Relaxed structures: Fm-3m Ag(100) on P4/mmm Ba2Nb5O9(001)

2 cells of Ag(100) on 1 of Ba2Nb5O9(001), with [010] along [100]; the film is strained by +2.1% and +2.1% in the plane and −2.9% along its normal. The learned potential PET-MAD placed the film on the substrate, for up to three pairs of terminations. DFT then relaxed up to 6 Å on each side of the interface, with the rest of the substrate held and the rest of the film rigid, and the same atoms of each slab alone.

The interface (Ag12Ba2Nb5O9), relaxed in r2SCAN+rVV10:
28
Lattice="4.1681 0 0 0 4.1681 0 0 0 35.84" pbc="T T F"
O 2.078 2.077 6.666
Ba 0.007 4.166 6.798
Nb 2.084 2.082 8.644
O 4.167 2.082 8.627
O 2.086 4.165 8.627
O 2.082 2.081 10.618
Ba 0.001 4.167 10.767
O 4.168 2.082 12.649
O 2.084 4.166 12.649
Nb 2.083 2.082 12.768
O 0 4.166 14.734
Nb 0 2.082 14.79
Nb 2.084 4.165 14.79
O 0 2.081 16.84
O 2.084 4.166 16.84
Nb 2.084 2.082 16.851
Ag 0.007 2.072 19.368
Ag 2.091 4.155 19.368
Ag 2.091 2.071 21.282
Ag 0.007 4.156 21.332
Ag 0.008 2.071 23.272
Ag 2.092 4.155 23.272
Ag 2.092 2.07 25.252
Ag 0.008 4.154 25.252
Ag 0.004 2.069 27.244
Ag 2.088 4.153 27.244
Ag 2.087 2.071 29.186
Ag 0.003 4.155 29.186

The strained slab of Fm-3m Ag(100) alone (Ag12), relaxed in r2SCAN+rVV10:
12
Lattice="4.1681 0 0 0 4.1681 0 0 0 23.04" pbc="T T F"
Ag 0.012 2.069 6.611
Ag 2.096 4.153 6.611
Ag 2.097 2.069 8.561
Ag 0.013 4.153 8.561
Ag 0.014 2.068 10.52
Ag 2.098 4.152 10.52
Ag 2.099 2.068 12.51
Ag 0.015 4.152 12.51
Ag 0.011 2.067 14.502
Ag 2.095 4.151 14.502
Ag 2.094 2.069 16.445
Ag 0.01 4.153 16.445

The interface (Ag12Ba2Nb5O9), relaxed in r2SCAN+rVV10:
28
Lattice="4.1681 0 0 0 4.1681 0 0 0 38.4" pbc="T T F"
O 2.082 0.002 7.57
O 0.001 2.089 7.572
Nb 2.091 2.091 7.687
Nb 0.001 2.083 9.627
Nb 2.087 4.161 9.627
O 0.002 4.167 9.733
Nb 2.086 2.085 11.685
O 2.084 0 11.797
O 0 2.084 11.797
O 2.086 2.087 13.782
Ba 4.167 4.163 13.775
O 0.001 2.076 15.779
Nb 2.08 2.073 15.822
O 2.082 4.167 15.778
O 2.091 2.097 17.696
Ba 4.16 4.144 17.865
Ag 4.167 1.981 20.963
Ag 2.082 4.065 20.962
Ag 2.083 1.98 22.927
Ag 4.166 4.064 22.918
Ag 4.167 1.979 24.881
Ag 2.083 4.063 24.881
Ag 2.083 1.978 26.851
Ag 4.167 4.062 26.851
Ag 4.163 1.976 28.843
Ag 2.079 4.06 28.843
Ag 2.078 1.978 30.786
Ag 4.162 4.062 30.786
